Relaxed structures: Fm-3m Pt(110) on R-3c LaAlO3(10-14)

4 cells of Pt(110) on 1 of LaAlO3(10-14), with [1-10] along [1-210]; the film is strained by −3.9% and −4.0% in the plane and +7.8% along its normal. The learned potential PET-MAD placed the film on the substrate, for up to three pairs of terminations. DFT then relaxed up to 6 Å on each side of the interface, with the rest of the substrate held and the rest of the film rigid, and the same atoms of each slab alone.

The interface (Al14La14O42Pt36), relaxed in r2SCAN+rVV10:
106
Lattice="5.3496 0 0 0 7.5583 0 0 0 44.8" pbc="T T F"
O 1.676 3.75 6.601
O 3.669 7.53 6.603
O 0.037 1.844 7.574
La 2.666 1.843 7.551
La 2.683 5.625 7.55
O 5.315 5.625 7.572
Al 0.211 3.741 7.692
Al 5.137 7.52 7.692
O 3.907 3.704 8.701
O 1.441 7.483 8.706
O 4.159 0.001 9.202
O 1.188 3.781 9.2
La 0.007 1.851 10.305
O 2.598 1.855 10.278
Al 2.676 3.744 10.284
O 2.753 5.633 10.279
La 5.341 5.63 10.305
Al 2.672 7.523 10.285
O 4.128 3.674 11.498
O 1.222 7.453 11.499
O 3.88 0.045 11.766
O 1.469 3.824 11.766
O 0.15 1.861 12.96
La 2.675 1.861 12.96
Al 0 3.75 12.96
La 2.675 5.64 12.96
O 5.199 5.64 12.96
Al 0 7.53 12.96
O 3.937 3.647 14.219
O 1.413 7.427 14.219
O 4.087 0.081 14.37
O 1.262 3.861 14.37
La 0 1.868 15.629
O 2.524 1.868 15.629
Al 2.675 3.758 15.629
La 0 5.647 15.629
O 2.825 5.647 15.629
Al 2.675 7.537 15.629
O 4.087 3.655 16.889
O 1.262 7.434 16.889
O 3.937 0.089 17.039
O 1.413 3.868 17.039
O 0.15 1.875 18.299
La 2.675 1.875 18.299
Al 0 3.765 18.299
La 2.675 5.654 18.299
O 5.199 5.654 18.299
Al 0 7.544 18.299
O 3.887 3.689 19.505
O 1.462 7.468 19.505
O 4.125 0.064 19.773
O 1.224 3.843 19.773
La 0.006 1.888 20.957
O 2.591 1.884 20.994
Al 2.695 3.772 20.985
O 2.758 5.664 20.993
La 5.342 5.667 20.957
Al 2.653 7.551 20.985
O 4.187 3.732 22.092
O 1.161 7.511 22.092
O 3.826 0.04 22.556
O 1.521 3.82 22.556
O 0.054 1.892 23.567
Al 5.293 3.777 23.553
O 5.292 5.671 23.568
Al 0.054 7.556 23.552
La 2.659 1.889 23.733
La 2.688 5.668 23.733
O 3.816 3.751 24.605
O 1.529 7.531 24.606
Pt 4.035 0.092 26.401
Pt 1.304 3.87 26.399
Pt 1.341 0.1 26.582
Pt 3.998 3.879 26.582
Pt 2.67 1.986 27.834
Pt 5.342 1.983 27.841
Pt 2.668 5.765 27.834
Pt 5.345 5.762 27.841
Pt 1.328 0.093 29.302
Pt 4.008 3.872 29.301
Pt 4 0.094 29.362
Pt 1.335 3.873 29.361
Pt 2.667 1.985 30.837
Pt 5.342 1.985 30.83
Pt 2.666 5.764 30.837
Pt 5.341 5.764 30.83
Pt 1.328 0.096 32.331
Pt 4.003 0.096 32.331
Pt 1.328 3.875 32.331
Pt 4.003 3.875 32.331
Pt 2.667 1.986 33.83
Pt 5.341 1.986 33.83
Pt 2.667 5.766 33.83
Pt 5.341 5.766 33.83
Pt 1.33 0.098 35.347
Pt 4.005 0.098 35.347
Pt 1.33 3.877 35.347
Pt 4.005 3.877 35.347
Pt 2.67 1.987 36.884
Pt 5.345 1.987 36.884
Pt 2.67 5.766 36.884
Pt 5.345 5.766 36.884
Pt 1.337 0.097 38.247
Pt 4.011 0.097 38.247
Pt 1.337 3.876 38.247
Pt 4.011 3.876 38.247

The strained slab of Fm-3m Pt(110) alone (Pt36), relaxed in r2SCAN+rVV10:
36
Lattice="5.3496 0 0 0 7.5583 0 0 0 25.6" pbc="T T F"
Pt 1.33 0.096 6.913
Pt 4.004 0.096 6.913
Pt 1.33 3.875 6.913
Pt 4.004 3.875 6.913
Pt 2.666 1.985 8.275
Pt 5.34 1.985 8.275
Pt 2.666 5.765 8.275
Pt 5.34 5.765 8.275
Pt 1.326 0.096 9.809
Pt 4.001 0.096 9.809
Pt 1.326 3.875 9.809
Pt 4.001 3.875 9.809
Pt 2.662 1.985 11.303
Pt 5.337 1.985 11.303
Pt 2.662 5.764 11.303
Pt 5.337 5.764 11.303
Pt 1.325 0.095 12.801
Pt 3.999 0.095 12.801
Pt 1.325 3.875 12.801
Pt 3.999 3.875 12.801
Pt 2.663 1.986 14.3
Pt 5.338 1.986 14.3
Pt 2.663 5.765 14.3
Pt 5.338 5.765 14.3
Pt 1.327 0.097 15.817
Pt 4.001 0.097 15.817
Pt 1.327 3.877 15.817
Pt 4.001 3.877 15.817
Pt 2.666 1.986 17.354
Pt 5.341 1.986 17.354
Pt 2.666 5.765 17.354
Pt 5.341 5.765 17.354
Pt 1.333 0.097 18.716
Pt 4.008 0.097 18.716
Pt 1.333 3.876 18.716
Pt 4.008 3.876 18.716

The interface (Al14La14O42Pt36), relaxed in r2SCAN+rVV10:
106
Lattice="5.3496 0 0 0 7.5583 0 0 0 44.8" pbc="T T F"
O 4.331 3.742 6.601
O 4.316 7.544 6.645
O 2.484 1.871 7.509
La 5.292 1.87 7.602
O 2.603 5.635 7.569
La 5.268 5.641 7.567
Al 2.841 3.738 7.692
Al 2.821 7.549 7.714
O 1.249 7.492 8.791
O 1.307 3.794 8.867
O 3.935 3.668 9.118
O 3.873 0.053 9.185
O 0.126 1.863 10.327
Al 5.344 3.751 10.308
La 2.647 5.626 10.306
O 5.26 5.645 10.288
Al 0.007 7.535 10.307
La 2.646 1.879 10.352
O 1.434 7.44 11.549
O 4.011 3.67 11.662
O 1.331 3.849 11.652
O 4.123 0.06 11.77
La 0 1.868 12.983
O 2.524 1.868 12.983
Al 2.675 3.758 12.983
La 0 5.647 12.983
O 2.825 5.647 12.983
Al 2.675 7.537 12.983
O 4.087 3.655 14.243
O 1.262 7.434 14.243
O 3.937 0.089 14.393
O 1.413 3.868 14.393
O 0.15 1.875 15.653
La 2.675 1.875 15.653
Al 0 3.765 15.653
La 2.675 5.654 15.653
O 5.199 5.654 15.653
Al 0 7.544 15.653
O 3.937 3.662 16.912
O 1.413 7.441 16.912
O 4.087 0.096 17.062
O 1.262 3.875 17.062
La 0 1.882 18.322
O 2.524 1.882 18.322
Al 2.675 3.772 18.322
La 0 5.662 18.322
O 2.825 5.662 18.322
Al 2.675 7.551 18.322
O 4.116 3.674 19.548
O 4.006 0.097 19.653
O 1.329 7.462 19.668
O 1.433 3.866 19.771
O 0.133 1.888 21.02
La 2.667 1.878 20.956
Al 5.336 3.784 21.006
La 2.668 5.679 21.012
O 5.238 5.664 20.996
Al 5.322 7.547 21.005
O 3.85 3.7 22.142
O 3.912 0.077 22.212
O 1.181 3.856 22.526
O 1.237 7.477 22.465
Al 2.733 0.003 23.604
O 2.495 1.886 23.637
Al 2.722 3.771 23.589
O 2.657 5.666 23.644
La 0.037 1.883 23.68
La 0.049 5.675 23.828
O 4.239 0.044 24.632
O 4.243 3.741 24.594
Pt 1.59 3.72 26.398
Pt 1.587 7.477 26.399
Pt 4.261 3.707 26.577
Pt 4.259 7.479 26.602
Pt 0.305 1.818 27.823
Pt 2.91 1.82 27.848
Pt 0.304 5.593 27.84
Pt 2.91 5.593 27.858
Pt 4.297 3.703 29.288
Pt 4.297 7.488 29.296
Pt 1.62 3.702 29.371
Pt 1.619 7.489 29.37
Pt 0.285 1.815 30.838
Pt 2.965 1.815 30.837
Pt 0.285 5.593 30.836
Pt 2.965 5.593 30.837
Pt 1.621 3.704 32.334
Pt 4.296 3.704 32.334
Pt 1.621 7.483 32.334
Pt 4.296 7.483 32.334
Pt 0.285 1.815 33.833
Pt 2.959 1.815 33.833
Pt 0.285 5.594 33.833
Pt 2.959 5.594 33.833
Pt 1.623 3.706 35.35
Pt 4.298 3.706 35.35
Pt 1.623 7.485 35.35
Pt 4.298 7.485 35.35
Pt 0.288 1.816 36.886
Pt 2.963 1.816 36.886
Pt 0.288 5.595 36.886
Pt 2.963 5.595 36.886
Pt 1.629 3.705 38.249
Pt 4.304 3.705 38.249
Pt 1.629 7.484 38.249
Pt 4.304 7.484 38.249

The interface (Al14La14O42Pt36), relaxed in r2SCAN+rVV10:
106
Lattice="5.3496 0 0 0 7.5583 0 0 0 44.8" pbc="T T F"
O 3.652 3.746 6.592
O 1.693 7.523 6.589
O 0.055 1.879 7.553
La 2.665 1.887 7.556
La 2.684 5.663 7.556
O 5.296 5.656 7.555
Al 5.129 3.759 7.677
Al 0.22 7.539 7.676
O 3.93 0.034 8.734
O 1.417 3.813 8.739
O 4.14 3.696 9.166
O 1.208 7.476 9.165
La 0.002 1.863 10.305
O 2.571 1.865 10.283
Al 2.689 3.753 10.289
O 2.78 5.645 10.281
La 5.347 5.641 10.306
Al 2.66 7.532 10.288
O 4.055 0.058 11.578
O 1.296 3.838 11.58
O 3.959 3.661 11.688
O 1.392 7.439 11.689
O 0.15 1.861 12.963
La 2.675 1.861 12.963
Al 0 3.75 12.963
La 2.675 5.64 12.963
O 5.199 5.64 12.963
Al 0 7.53 12.963
O 3.937 3.647 14.223
O 1.413 7.427 14.223
O 4.087 0.081 14.373
O 1.262 3.861 14.373
La 0 1.868 15.633
O 2.524 1.868 15.633
Al 2.675 3.758 15.633
La 0 5.647 15.633
O 2.825 5.647 15.633
Al 2.675 7.537 15.633
O 4.087 3.655 16.893
O 1.262 7.434 16.893
O 3.937 0.089 17.043
O 1.413 3.868 17.043
O 0.15 1.875 18.303
La 2.675 1.875 18.303
Al 0 3.765 18.303
La 2.675 5.654 18.303
O 5.199 5.654 18.303
Al 0 7.544 18.303
O 3.971 0.079 19.592
O 1.378 3.858 19.592
O 4.046 3.677 19.694
O 1.303 7.455 19.694
La 0.002 1.874 20.964
O 2.568 1.87 20.996
Al 2.636 3.763 20.988
O 2.78 5.649 20.997
La 5.347 5.654 20.964
Al 2.713 7.542 20.988
O 4.162 0.04 22.138
O 1.185 3.818 22.138
O 3.854 3.7 22.525
O 1.493 7.48 22.525
O 0.07 1.864 23.583
Al 0.058 3.759 23.572
O 5.276 5.643 23.582
Al 5.289 7.538 23.573
La 2.656 1.867 23.727
La 2.691 5.646 23.726
O 3.806 0.009 24.622
O 1.539 3.788 24.622
Pt 4.039 3.68 26.401
Pt 1.3 7.459 26.401
Pt 1.344 3.674 26.596
Pt 3.995 7.453 26.595
Pt 2.669 1.787 27.843
Pt 5.342 1.79 27.848
Pt 2.668 5.567 27.843
Pt 5.344 5.569 27.849
Pt 1.327 3.68 29.311
Pt 4.007 7.459 29.311
Pt 4 3.68 29.369
Pt 1.335 7.459 29.369
Pt 2.667 1.79 30.845
Pt 5.341 1.79 30.838
Pt 2.666 5.569 30.845
Pt 5.341 5.569 30.838
Pt 1.328 3.679 32.34
Pt 4.003 3.679 32.34
Pt 1.328 7.458 32.34
Pt 4.003 7.458 32.34
Pt 2.666 1.791 33.838
Pt 5.341 1.791 33.838
Pt 2.666 5.57 33.838
Pt 5.341 5.57 33.838
Pt 1.33 3.681 35.356
Pt 4.005 3.681 35.356
Pt 1.33 7.46 35.356
Pt 4.005 7.46 35.356
Pt 2.669 1.791 36.892
Pt 5.344 1.791 36.892
Pt 2.669 5.57 36.892
Pt 5.344 5.57 36.892
Pt 1.336 3.68 38.255
Pt 4.011 3.68 38.255
Pt 1.336 7.459 38.255
Pt 4.011 7.459 38.255
